Relaxed point defects in SiC (P63mc)

Each is one defect in a periodic cell, named by the atoms that it adds and removes. Nearby atoms may have rearranged, and its site needn't be the most stable one. Unless it was free, the lattice is the bulk crystal's, which may come from another functional.

One interstitial Al atom (AlC114Si114, charge +1), relaxed in r2SCAN:
229
Lattice="10.7747 7.9982 0 -1.5392 13.3303 0 3.0785 0 15.1058" pbc="T T T"
Si 9.238 16.001 -0.002
C 0.002 1.799 0.582
C 1.54 4.457 0.624
C 4.617 4.452 0.628
C 0.002 7.122 0.628
C 3.082 7.117 0.629
C 6.158 7.119 0.626
C 9.232 7.115 0.587
C 1.546 9.779 0.626
C 4.624 9.783 0.628
C 7.703 9.786 0.625
C 0.016 12.443 0.584
C 3.085 12.447 0.625
C 6.16 12.453 0.628
C 9.234 12.459 0.625
C 1.537 15.114 0.623
C 4.615 15.115 0.628
C 7.694 15.123 0.629
C 6.156 17.782 0.628
C 9.24 17.788 0.627
Si 9.102 7.042 2.407
Si 10.762 9.948 2.402
Si 0.137 12.358 2.404
Si 1.549 4.476 2.507
Si 4.616 4.451 2.512
Si -0.001 7.115 2.511
Si 3.078 7.114 2.513
Si 6.129 7.118 2.509
Si 1.557 9.752 2.508
Si 4.618 9.783 2.512
Si 7.661 9.809 2.501
Si 3.105 12.446 2.508
Si 6.154 12.458 2.512
Si 9.216 12.48 2.508
Si 1.568 15.134 2.498
Si 4.615 15.115 2.512
Si 7.69 15.119 2.513
Si 9.238 17.741 2.503
Si 6.141 17.758 2.51
C 1.539 0.897 3.139
C 3.067 3.561 3.145
C 1.538 6.235 3.144
C 4.609 6.223 3.146
C 7.658 6.208 3.149
C 0.004 8.892 3.145
C 3.089 8.883 3.145
C 6.159 8.89 3.147
C 9.22 8.904 3.143
C 1.58 11.529 3.146
C 4.625 11.557 3.143
C 7.694 11.569 3.143
C 10.767 11.611 3.145
C 3.07 14.218 3.144
C 6.15 14.231 3.143
C 9.227 14.241 3.143
C 4.607 16.886 3.145
C 7.69 16.899 3.147
C 9.236 19.545 3.143
Al 10.77 8.005 3.76
Si 3.091 3.583 5.028
Si 1.538 6.226 5.028
Si 4.614 6.228 5.029
Si 7.679 6.22 5.034
Si 0.008 8.864 5.029
Si 3.076 8.889 5.029
Si 6.127 8.901 5.03
Si 1.553 11.549 5.03
Si 4.616 11.562 5.027
Si 7.672 11.586 5.027
Si 10.768 11.581 5.029
Si 3.1 14.23 5.028
Si 6.152 14.229 5.027
Si 9.229 14.229 5.027
Si 4.613 16.89 5.029
Si 7.683 16.867 5.03
Si 1.666 0.972 5.133
Si 9.092 8.975 5.135
Si 9.233 19.398 5.134
C 1.539 2.709 5.674
C 4.612 2.672 5.658
C 3.077 5.344 5.659
C 6.152 5.337 5.66
C 1.542 7.997 5.659
C 4.609 8.002 5.66
C 7.653 7.993 5.68
C 10.765 8.003 5.657
C 0.027 10.642 5.676
C 3.079 10.667 5.656
C 6.152 10.673 5.658
C 9.22 10.712 5.675
C 1.568 13.323 5.674
C 4.62 13.336 5.657
C 7.689 13.348 5.657
C 10.768 13.342 5.656
C 6.147 16 5.659
C 9.231 16.004 5.66
C 7.663 18.643 5.68
Si 1.541 2.693 7.575
Si 4.619 2.676 7.554
Si 3.079 5.344 7.554
Si 6.152 5.338 7.554
Si 1.543 8.002 7.553
Si 4.615 8.005 7.554
Si 7.677 8 7.577
Si 10.772 8.005 7.588
Si 3.084 10.668 7.551
Si 6.154 10.675 7.554
Si 9.23 10.691 7.574
Si 1.556 13.333 7.574
Si 4.621 13.339 7.551
Si 7.695 13.344 7.551
Si 10.774 13.345 7.551
Si 6.154 16.002 7.553
Si 9.235 16.001 7.555
Si 7.682 18.657 7.577
Si 10.789 18.656 7.575
C 3.082 3.566 8.188
C 6.157 3.564 8.184
C 1.539 6.228 8.184
C 4.618 6.229 8.184
C 7.693 6.226 8.192
C 3.08 8.896 8.184
C 6.152 8.899 8.19
C 9.232 8.897 8.175
C 12.315 8.897 8.174
C 1.545 11.559 8.189
C 4.618 11.563 8.183
C 7.692 11.566 8.188
C 10.774 11.567 8.189
C 3.083 14.229 8.188
C 6.157 14.228 8.184
C 9.236 14.227 8.185
C 7.696 16.888 8.19
C 10.777 16.887 8.189
C 9.237 19.556 8.175
Si 3.085 3.57 10.077
Si 6.162 3.568 10.073
Si 1.543 6.233 10.074
Si 4.621 6.234 10.073
Si 7.696 6.229 10.082
Si 3.083 8.895 10.072
Si 6.157 8.898 10.077
Si 9.237 8.897 10.078
Si 12.318 8.899 10.078
Si 1.546 11.56 10.079
Si 4.622 11.563 10.072
Si 7.698 11.565 10.077
Si 10.777 11.569 10.079
Si 3.086 14.232 10.076
Si 6.162 14.23 10.072
Si 9.239 14.229 10.075
Si 7.699 16.89 10.078
Si 10.778 16.89 10.076
Si 9.238 19.559 10.078
C 3.082 1.789 10.693
C 4.624 4.458 10.696
C 7.702 4.454 10.701
C 3.082 7.12 10.698
C 6.161 7.122 10.7
C 9.239 7.12 10.696
C 1.543 9.784 10.695
C 4.621 9.787 10.696
C 7.701 9.786 10.696
C 10.777 9.787 10.693
C 3.083 12.454 10.696
C 6.161 12.453 10.696
C 9.238 12.452 10.7
C 12.318 12.454 10.697
C 4.625 15.121 10.694
C 7.701 15.117 10.7
C 10.778 15.116 10.7
C 9.239 17.784 10.695
C 10.779 20.451 10.694
Si 3.086 1.794 12.582
Si 4.624 4.462 12.583
Si 7.701 4.455 12.589
Si 3.084 7.124 12.587
Si 6.162 7.122 12.589
Si 9.239 7.119 12.586
Si 1.547 9.784 12.58
Si 4.627 9.785 12.583
Si 7.703 9.786 12.587
Si 10.78 9.79 12.581
Si 3.09 12.453 12.582
Si 6.168 12.451 12.583
Si 9.243 12.454 12.589
Si 12.32 12.461 12.584
Si 4.629 15.123 12.578
Si 7.702 15.117 12.588
Si 10.78 15.121 12.588
Si 9.239 17.782 12.585
Si 10.782 20.451 12.584
C 4.629 2.683 13.198
C 3.085 5.347 13.208
C 6.164 5.346 13.21
C 9.243 5.344 13.21
C 4.624 8.011 13.21
C 7.703 8.01 13.209
C 10.78 8.012 13.201
C 3.086 10.674 13.201
C 6.165 10.675 13.207
C 9.244 10.676 13.21
C 12.319 10.681 13.2
C 1.549 13.345 13.206
C 4.63 13.346 13.199
C 7.704 13.341 13.21
C 10.78 13.345 13.211
C 6.164 16.008 13.21
C 9.241 16.008 13.211
C 12.319 16.011 13.212
C 10.782 18.672 13.202
Si 3.086 0.011 15.09
Si 4.635 2.692 15.082
Si 3.081 5.35 15.101
Si 6.161 5.346 15.102
Si 9.234 5.341 15.103
Si 4.624 8.002 15.102
Si 7.696 8.008 15.103
Si 10.76 8.016 15.086
Si 3.09 10.653 15.084
Si 6.166 10.67 15.1
Si 9.235 10.68 15.103
Si 12.304 10.693 15.085
Si 4.644 13.345 15.081
Si 7.703 13.341 15.102
Si 10.774 13.349 15.103
Si 6.164 16.009 15.102
Si 9.234 16.004 15.104
Si 10.774 18.652 15.086

One interstitial Al atom (AlC114Si114, atomic moments summing to 0.2 μB), relaxed in r2SCAN:
229
Lattice="10.7747 7.9982 0 -1.5392 13.3303 0 3.0785 0 15.1058" pbc="T T T"
C 0.003 1.801 0.578
C 1.544 4.456 0.621
C 4.622 4.451 0.624
C 0.004 7.12 0.625
C 3.085 7.116 0.625
C 6.161 7.118 0.622
C 9.231 7.114 0.581
C 1.546 9.778 0.624
C 4.624 9.782 0.624
C 7.703 9.786 0.62
C 0.014 12.443 0.582
C 3.084 12.446 0.623
C 6.161 12.452 0.624
C 9.237 12.458 0.621
C 1.539 15.114 0.621
C 4.617 15.113 0.625
C 7.696 15.12 0.626
C 6.159 17.78 0.623
C 9.24 17.784 0.624
Si 9.106 7.037 2.403
Si 10.771 9.945 2.401
Si 0.139 12.359 2.404
Si 4.623 4.449 2.509
Si 1.556 4.473 2.505
Si 0.004 7.113 2.509
Si 3.085 7.113 2.51
Si 6.137 7.116 2.506
Si 1.559 9.751 2.507
Si 4.623 9.781 2.509
Si 7.671 9.803 2.498
Si 3.107 12.444 2.507
Si 6.16 12.453 2.509
Si 9.224 12.476 2.504
Si 1.571 15.13 2.498
Si 4.619 15.11 2.51
Si 7.694 15.115 2.51
Si 9.24 17.74 2.502
Si 6.147 17.755 2.507
C 1.548 0.897 3.137
C 3.077 3.56 3.14
C 1.546 6.234 3.14
C 4.617 6.221 3.141
C 7.662 6.201 3.145
C 0.008 8.889 3.142
C 3.094 8.881 3.142
C 6.165 8.887 3.142
C 9.228 8.902 3.135
C 1.584 11.526 3.145
C 4.63 11.554 3.139
C 7.701 11.565 3.138
C 10.776 11.612 3.141
C 3.076 14.215 3.142
C 6.156 14.226 3.139
C 9.233 14.237 3.139
C 4.613 16.881 3.141
C 7.694 16.892 3.143
C 9.24 19.537 3.139
Al 10.778 8.001 3.752
Si 3.1 3.577 5.022
Si 1.548 6.222 5.022
Si 4.624 6.225 5.023
Si 7.689 6.215 5.026
Si 0.015 8.861 5.024
Si 3.085 8.885 5.024
Si 6.137 8.895 5.023
Si 1.559 11.544 5.026
Si 4.624 11.556 5.022
Si 7.682 11.579 5.021
Si 10.778 11.574 5.022
Si 3.107 14.225 5.023
Si 6.159 14.223 5.022
Si 9.237 14.224 5.022
Si 4.621 16.886 5.023
Si 7.691 16.862 5.024
Si 1.678 0.968 5.12
Si 9.101 8.971 5.118
Si 9.242 19.389 5.12
C 1.549 2.705 5.67
C 4.621 2.667 5.655
C 3.087 5.34 5.655
C 6.161 5.332 5.655
C 1.551 7.992 5.656
C 4.619 7.998 5.656
C 7.665 7.987 5.674
C 10.778 7.995 5.65
C 0.036 10.635 5.675
C 3.088 10.662 5.655
C 6.162 10.668 5.655
C 9.231 10.706 5.67
C 1.578 13.317 5.673
C 4.628 13.33 5.655
C 7.698 13.342 5.653
C 10.778 13.337 5.652
C 6.154 15.993 5.656
C 9.24 15.997 5.656
C 7.672 18.636 5.675
Si 4.624 2.672 7.549
Si 3.084 5.341 7.548
Si 6.157 5.335 7.548
Si 1.548 8 7.548
Si 4.621 8.002 7.548
Si 3.089 10.666 7.547
Si 6.16 10.672 7.548
Si 4.626 13.335 7.547
Si 7.7 13.34 7.546
Si 10.78 13.342 7.546
Si 6.158 15.998 7.548
Si 9.24 15.998 7.55
Si 1.546 2.688 7.568
Si 7.684 7.997 7.569
Si 10.778 8.001 7.575
Si 9.236 10.686 7.567
Si 1.56 13.329 7.569
Si 7.688 18.655 7.57
Si 10.793 18.654 7.569
C 3.086 3.564 8.184
C 6.161 3.561 8.181
C 1.543 6.227 8.18
C 4.622 6.227 8.18
C 7.697 6.224 8.187
C 3.084 8.893 8.18
C 6.158 8.896 8.185
C 9.238 8.894 8.17
C 12.319 8.894 8.171
C 1.548 11.557 8.187
C 4.622 11.56 8.181
C 7.698 11.563 8.184
C 10.778 11.565 8.185
C 3.087 14.227 8.185
C 6.161 14.224 8.181
C 9.24 14.224 8.181
C 7.699 16.885 8.185
C 10.781 16.885 8.185
C 9.24 19.554 8.172
Si 3.088 3.569 10.072
Si 6.164 3.566 10.069
Si 1.546 6.231 10.069
Si 4.624 6.232 10.069
Si 7.698 6.227 10.076
Si 3.085 8.894 10.069
Si 6.161 8.896 10.072
Si 9.24 8.896 10.072
Si 12.32 8.897 10.073
Si 1.548 11.56 10.076
Si 4.625 11.562 10.069
Si 7.701 11.564 10.072
Si 10.781 11.567 10.074
Si 3.089 14.231 10.072
Si 6.165 14.228 10.069
Si 9.242 14.228 10.07
Si 7.701 16.889 10.073
Si 10.781 16.889 10.072
Si 9.241 19.558 10.073
C 3.084 1.788 10.689
C 4.626 4.456 10.693
C 7.704 4.452 10.696
C 3.085 7.119 10.694
C 6.163 7.12 10.696
C 9.241 7.118 10.691
C 1.545 9.783 10.692
C 4.624 9.785 10.693
C 7.703 9.785 10.692
C 10.78 9.786 10.688
C 3.086 12.453 10.693
C 6.163 12.451 10.693
C 9.241 12.451 10.695
C 12.321 12.453 10.693
C 4.627 15.119 10.692
C 7.703 15.115 10.696
C 10.781 15.115 10.696
C 9.241 17.782 10.691
C 10.781 20.45 10.691
Si 3.085 1.794 12.578
Si 4.625 4.462 12.581
Si 7.702 4.455 12.585
Si 3.085 7.124 12.583
Si 6.162 7.122 12.585
Si 9.238 7.12 12.582
Si 1.546 9.784 12.578
Si 4.626 9.786 12.581
Si 7.702 9.787 12.583
Si 10.778 9.791 12.577
Si 3.088 12.454 12.581
Si 6.167 12.452 12.581
Si 9.242 12.455 12.585
Si 12.319 12.46 12.58
Si 4.628 15.123 12.578
Si 7.703 15.117 12.585
Si 10.78 15.12 12.584
Si 9.239 17.783 12.581
Si 10.781 20.452 12.581
C 4.628 2.683 13.196
C 3.084 5.347 13.205
C 6.165 5.347 13.206
C 9.243 5.345 13.205
C 4.624 8.011 13.207
C 7.702 8.011 13.205
C 10.778 8.015 13.196
C 3.085 10.675 13.199
C 6.163 10.676 13.205
C 9.241 10.677 13.205
C 12.316 10.682 13.195
C 1.546 13.347 13.204
C 4.628 13.346 13.198
C 7.703 13.342 13.207
C 10.78 13.345 13.207
C 6.165 16.009 13.206
C 9.241 16.008 13.207
C 12.319 16.01 13.208
C 10.781 18.673 13.198
Si 3.085 0.012 15.092
Si 4.636 2.69 15.082
Si 3.084 5.347 15.099
Si 6.164 5.344 15.1
Si 9.237 5.34 15.101
Si 4.626 8.002 15.102
Si 7.699 8.007 15.101
Si 10.762 8.016 15.083
Si 3.089 10.654 15.085
Si 6.165 10.67 15.1
Si 9.235 10.679 15.1
Si 12.305 10.691 15.082
Si 4.641 13.345 15.083
Si 7.702 13.339 15.101
Si 10.776 13.346 15.101
Si 6.165 16.008 15.101
Si 9.235 16.003 15.102
Si 12.317 16 15.103
Si 10.776 18.653 15.085

One interstitial Al atom (AlC114Si114, charge +2, atomic moments summing to 0.2 μB), relaxed in r2SCAN:
229
Lattice="10.7747 7.9982 0 -1.5392 13.3303 0 3.0785 0 15.1058" pbc="T T T"
C 0 1.793 0.584
C 4.614 4.446 0.629
C 1.538 4.451 0.626
C 0 7.116 0.629
C 3.079 7.112 0.629
C 6.155 7.112 0.626
C 9.228 7.109 0.587
C 1.543 9.776 0.626
C 4.621 9.777 0.628
C 7.701 9.778 0.625
C 0.012 12.439 0.586
C 3.083 12.442 0.627
C 6.16 12.446 0.629
C 9.233 12.452 0.626
C 1.534 15.108 0.625
C 4.614 15.109 0.629
C 7.693 15.117 0.63
C 6.153 17.776 0.627
C 9.236 17.783 0.626
Si 9.099 7.033 2.405
Si 10.767 9.942 2.402
Si 0.136 12.357 2.404
Si 4.616 4.446 2.511
Si 1.549 4.473 2.507
Si -0.002 7.111 2.511
Si 3.077 7.111 2.512
Si 6.126 7.111 2.507
Si 1.556 9.75 2.507
Si 4.616 9.779 2.511
Si 7.659 9.804 2.499
Si 3.107 12.442 2.508
Si 6.155 12.452 2.512
Si 9.217 12.475 2.508
Si 1.571 15.131 2.499
Si 4.617 15.109 2.512
Si 7.69 15.112 2.513
Si 9.236 17.734 2.5
Si 6.139 17.752 2.508
C 1.538 0.893 3.142
C 3.068 3.557 3.146
C 1.538 6.232 3.146
C 4.607 6.219 3.146
C 7.657 6.203 3.148
C 0.003 8.891 3.146
C 3.087 8.88 3.146
C 6.159 8.884 3.147
C 9.225 8.895 3.144
C 1.578 11.529 3.147
C 4.627 11.552 3.144
C 7.697 11.56 3.145
C 10.769 11.604 3.146
C 3.072 14.214 3.145
C 6.153 14.225 3.144
C 9.228 14.235 3.145
C 4.607 16.881 3.145
C 7.69 16.895 3.147
C 9.234 19.545 3.144
Al 10.771 8.001 3.768
Si 3.094 3.58 5.033
Si 1.54 6.224 5.032
Si 4.615 6.225 5.032
Si 7.679 6.215 5.036
Si 0.008 8.86 5.033
Si 3.077 8.886 5.032
Si 6.126 8.896 5.033
Si 1.555 11.546 5.035
Si 4.617 11.558 5.031
Si 7.674 11.582 5.031
Si 10.77 11.578 5.035
Si 3.104 14.227 5.032
Si 6.154 14.224 5.03
Si 9.23 14.225 5.031
Si 4.615 16.886 5.032
Si 7.684 16.861 5.033
Si 1.669 0.968 5.147
Si 9.096 8.969 5.147
Si 9.234 19.397 5.147
C 1.542 2.707 5.677
C 4.615 2.669 5.659
C 3.079 5.341 5.66
C 6.154 5.333 5.659
C 1.543 7.995 5.66
C 4.61 7.999 5.66
C 7.656 7.99 5.679
C 10.77 8.001 5.662
C 0.028 10.639 5.677
C 3.08 10.665 5.657
C 6.154 10.668 5.659
C 9.223 10.707 5.677
C 1.572 13.321 5.677
C 4.622 13.332 5.659
C 7.691 13.343 5.659
C 10.771 13.338 5.658
C 6.149 15.995 5.66
C 9.233 16 5.66
C 7.666 18.639 5.679
Si 1.542 2.69 7.579
Si 4.62 2.672 7.557
Si 3.078 5.34 7.556
Si 6.151 5.333 7.555
Si 1.542 7.998 7.556
Si 4.614 8 7.556
Si 7.676 7.996 7.58
Si 10.773 8.001 7.597
Si 3.084 10.663 7.555
Si 6.154 10.669 7.556
Si 9.229 10.687 7.579
Si 1.556 13.329 7.579
Si 4.621 13.333 7.555
Si 7.694 13.338 7.555
Si 10.773 13.341 7.555
Si 6.154 15.997 7.556
Si 9.234 15.996 7.558
Si 7.681 18.652 7.58
Si 10.788 18.651 7.579
C 3.082 3.562 8.189
C 6.157 3.559 8.184
C 1.538 6.224 8.185
C 4.618 6.224 8.184
C 7.692 6.221 8.191
C 3.078 8.891 8.184
C 6.151 8.893 8.19
C 9.231 8.892 8.176
C 12.316 8.893 8.176
C 1.543 11.554 8.189
C 4.617 11.557 8.184
C 7.691 11.561 8.19
C 10.773 11.562 8.19
C 3.083 14.225 8.189
C 6.157 14.223 8.185
C 9.234 14.222 8.186
C 7.695 16.883 8.191
C 10.775 16.882 8.19
C 9.235 19.551 8.176
Si 3.083 3.566 10.078
Si 6.159 3.561 10.074
Si 1.54 6.227 10.075
Si 4.618 6.228 10.074
Si 7.693 6.223 10.081
Si 3.079 8.889 10.073
Si 6.154 8.892 10.079
Si 9.233 8.892 10.08
Si 12.315 8.893 10.08
Si 1.543 11.554 10.08
Si 4.62 11.557 10.073
Si 7.695 11.559 10.078
Si 10.775 11.563 10.081
Si 3.084 14.226 10.077
Si 6.16 14.223 10.073
Si 9.236 14.222 10.076
Si 7.695 16.883 10.079
Si 10.775 16.883 10.078
Si 9.235 19.552 10.08
C 3.08 1.784 10.694
C 7.699 4.448 10.701
C 4.621 4.451 10.697
C 3.079 7.114 10.699
C 6.158 7.115 10.7
C 9.236 7.114 10.695
C 1.539 9.778 10.696
C 4.617 9.781 10.697
C 7.697 9.78 10.698
C 10.774 9.781 10.693
C 3.08 12.447 10.696
C 6.157 12.446 10.698
C 9.235 12.445 10.701
C 12.315 12.448 10.698
C 4.622 15.114 10.695
C 7.698 15.11 10.701
C 10.775 15.11 10.701
C 9.236 17.777 10.696
C 10.775 20.445 10.694
Si 3.081 1.787 12.58
Si 7.695 4.447 12.588
Si 4.62 4.454 12.582
Si 3.08 7.117 12.586
Si 6.157 7.115 12.587
Si 9.233 7.111 12.584
Si 1.541 9.777 12.579
Si 4.622 9.778 12.582
Si 7.698 9.779 12.587
Si 10.775 9.783 12.58
Si 3.085 12.446 12.58
Si 6.163 12.444 12.582
Si 9.238 12.447 12.588
Si 12.315 12.454 12.583
Si 4.623 15.115 12.578
Si 7.697 15.109 12.588
Si 10.775 15.113 12.587
Si 9.233 17.774 12.583
Si 10.776 20.443 12.581
C 4.623 2.674 13.2
C 3.08 5.34 13.209
C 6.159 5.338 13.21
C 9.237 5.336 13.209
C 4.619 8.004 13.21
C 7.698 8.002 13.209
C 10.774 8.004 13.2
C 3.08 10.667 13.201
C 6.159 10.668 13.208
C 9.239 10.668 13.21
C 12.314 10.673 13.201
C 1.542 13.337 13.205
C 4.624 13.337 13.201
C 7.699 13.333 13.211
C 10.776 13.337 13.211
C 6.158 16 13.211
C 9.235 16 13.211
C 12.315 16.004 13.212
C 10.775 18.664 13.201
Si 3.082 0.006 15.083
Si 4.633 2.687 15.08
Si 3.078 5.344 15.098
Si 6.158 5.34 15.099
Si 9.23 5.333 15.099
Si 4.621 7.998 15.1
Si 7.692 8.002 15.1
Si 10.755 8.009 15.081
Si 3.087 10.646 15.081
Si 6.163 10.664 15.099
Si 9.231 10.674 15.101
Si 12.3 10.688 15.081
Si 4.642 13.339 15.08
Si 7.702 13.335 15.101
Si 10.772 13.342 15.101
Si 6.162 16.003 15.1
Si 9.231 15.997 15.101
Si 12.314 15.995 15.101
Si 10.769 18.645 15.082

One interstitial S atom (C54SSi54, charge -2), loosely relaxed in r2SCAN:
109
Lattice="9.2355 0 0 4.6177 7.9982 0 0 0 15.1058" pbc="T T T"
C 3.141 1.806 0.006
C 6.132 1.77 0.614
C 9.183 1.764 0.572
C 4.601 4.419 0.616
C 7.679 4.431 0.608
C 10.765 4.414 0.613
C 6.122 7.064 0.57
C 9.208 7.112 0.611
C 12.288 7.092 0.614
S 2.468 1.422 1.53
Si 6.155 1.775 2.52
Si 9.227 1.755 2.516
Si 4.614 4.442 2.523
Si 7.696 4.444 2.505
Si 10.796 4.426 2.527
Si 6.133 7.117 2.514
Si 9.23 7.139 2.524
Si 12.304 7.103 2.516
C 7.687 0.887 3.134
C 9.244 3.546 3.13
C 6.167 3.561 3.14
C 4.613 6.214 3.137
C 7.691 6.238 3.131
C 10.76 6.215 3.139
C 4.737 0.86 3.237
C 3.109 3.676 3.239
C 1.387 0.806 3.344
Si 3.151 1.822 3.339
Si 7.706 0.883 5.03
Si 6.171 3.568 5.032
Si 9.25 3.559 5.027
Si 4.615 6.238 5.032
Si 7.704 6.238 5.027
Si 10.779 6.229 5.028
Si 1.551 0.9 5.138
Si 4.622 0.901 5.095
Si 3.089 3.564 5.097
C 6.173 0.009 5.687
C 9.229 0.003 5.709
C 4.667 2.702 5.713
C 7.71 2.673 5.653
C 10.762 2.703 5.717
C 6.166 5.35 5.655
C 9.241 5.342 5.652
C 12.323 5.353 5.688
C 7.714 7.977 5.719
Si 7.697 2.666 7.546
Si 6.156 5.336 7.547
Si 9.233 5.332 7.542
Si 10.783 7.995 7.549
Si 4.631 2.677 7.569
Si 10.765 2.678 7.572
Si 12.314 5.344 7.55
Si 7.699 7.985 7.574
Si 13.839 7.991 7.563
C 1.531 0.885 8.19
C 4.619 0.887 8.187
C 7.689 0.887 8.187
C 3.076 3.558 8.188
C 6.166 3.559 8.194
C 9.221 3.557 8.196
C 4.612 6.215 8.188
C 7.692 6.207 8.197
C 10.769 6.219 8.177
Si 10.762 6.211 10.045
Si 1.524 0.878 10.067
Si 4.605 0.88 10.061
Si 7.681 0.877 10.05
Si 3.066 3.546 10.062
Si 6.152 3.549 10.068
Si 9.215 3.547 10.07
Si 4.602 6.21 10.051
Si 7.681 6.205 10.07
C 3.064 1.766 10.687
C 6.148 1.758 10.669
C 9.208 1.759 10.668
C 4.601 4.44 10.67
C 7.683 4.433 10.706
C 10.757 4.443 10.669
C 6.13 7.091 10.669
C 9.23 7.09 10.668
C 12.294 7.095 10.679
Si 6.148 1.765 12.542
Si 9.194 1.764 12.541
Si 4.605 4.436 12.543
Si 10.744 4.438 12.544
Si 6.128 7.075 12.541
Si 9.219 7.079 12.542
Si 3.054 1.759 12.593
Si 7.675 4.427 12.583
Si 12.289 7.091 12.57
C 4.639 2.674 13.108
C 10.697 2.675 13.095
C 7.671 7.917 13.092
C 7.664 2.648 13.185
C 6.128 5.307 13.185
C 9.217 5.316 13.198
C 12.29 5.306 13.189
C 10.744 7.984 13.187
C 13.826 7.979 13.173
Si 4.682 2.698 14.991
Si 10.709 2.68 14.967
Si 7.679 7.925 14.964
Si 7.661 2.645 15.087
Si 6.123 5.306 15.087
Si 9.217 5.318 15.101
Si 12.299 5.307 15.099
Si 10.749 7.992 15.097
Si 13.822 7.976 15.078

One interstitial S atom (C54SSi54), loosely relaxed in r2SCAN:
109
Lattice="9.2355 0 0 4.6177 7.9982 0 0 0 15.1058" pbc="T T T"
C 3.114 1.792 0.572
C 6.181 1.782 0.606
C 9.249 1.784 0.617
C 4.635 4.447 0.622
C 7.709 4.448 0.626
C 10.787 4.445 0.625
C 6.165 7.116 0.636
C 9.246 7.11 0.624
C 12.323 7.11 0.628
Si 3.157 1.813 2.42
Si 6.201 1.785 2.481
Si 9.263 1.8 2.498
Si 4.652 4.448 2.505
Si 7.713 4.452 2.513
Si 10.794 4.451 2.512
Si 6.177 7.123 2.536
Si 9.253 7.114 2.511
Si 12.328 7.11 2.516
C 1.623 0.955 3.028
C 4.671 0.908 3.099
C 7.739 0.893 3.134
C 6.188 3.548 3.134
C 3.114 3.562 3.125
C 9.257 3.565 3.139
C 7.709 6.232 3.143
C 10.79 6.226 3.144
C 4.628 6.227 3.151
Si 1.997 1.206 4.803
Si 4.74 0.908 4.989
Si 7.646 0.877 5.019
Si 6.188 3.498 5.031
Si 3.115 3.566 5.025
Si 9.245 3.551 5.026
Si 4.526 6.069 5.025
Si 7.688 6.205 5.027
Si 10.764 6.209 5.039
C 3.337 0.013 5.634
C 4.645 2.657 5.649
C 7.737 2.628 5.662
C 10.816 2.741 5.653
C 6.145 5.208 5.66
C 9.23 5.321 5.651
C 12.257 5.25 5.663
S 5.797 7.72 5.715
C 10.781 7.991 5.658
C 13.34 7.729 5.865
Si 3.071 0.018 7.536
Si 9.225 5.333 7.54
Si 6.137 0.007 7.557
Si 1.535 2.656 7.555
Si 4.621 2.655 7.556
Si 7.692 2.654 7.567
Si 3.064 5.307 7.556
Si 6.142 5.313 7.55
Si 13.723 7.956 7.675
C 1.488 0.893 8.188
C 4.602 0.889 8.199
C 3.072 3.533 8.186
C 6.152 3.542 8.196
C 9.229 3.554 8.173
C 4.6 6.175 8.229
C 7.681 6.227 8.156
C 10.766 6.216 8.173
C 7.63 0.906 8.261
Si 1.523 0.893 10.076
Si 4.609 0.889 10.078
Si 7.665 0.896 10.115
Si 3.074 3.544 10.073
Si 6.148 3.547 10.079
Si 9.229 3.553 10.065
Si 4.609 6.198 10.094
Si 7.685 6.225 10.054
Si 10.768 6.218 10.066
C 3.066 1.77 10.703
C 6.135 1.778 10.726
C 9.219 1.778 10.706
C 4.608 4.428 10.713
C 7.688 4.445 10.687
C 10.768 4.438 10.691
C 6.145 7.106 10.695
C 9.226 7.104 10.69
C 12.303 7.101 10.708
Si 3.077 1.773 12.586
Si 6.151 1.778 12.592
Si 9.231 1.776 12.587
Si 4.616 4.437 12.588
Si 7.693 4.443 12.577
Si 10.772 4.441 12.579
Si 6.154 7.107 12.581
Si 9.232 7.104 12.578
Si 12.308 7.103 12.589
C 4.616 2.663 13.204
C 7.692 2.665 13.204
C 10.77 2.662 13.202
C 3.074 5.324 13.212
C 6.153 5.329 13.209
C 9.231 5.326 13.205
C 7.691 7.989 13.205
C 10.767 7.992 13.209
C 13.847 7.992 13.21
Si 0.007 0 15.103
Si 1.551 2.67 15.087
Si 4.643 2.674 15.076
Si 7.71 2.671 15.089
Si 3.087 5.332 15.101
Si 6.168 5.339 15.101
Si 9.243 5.332 15.097
Si 7.705 7.995 15.094
Si 10.783 7.996 15.096
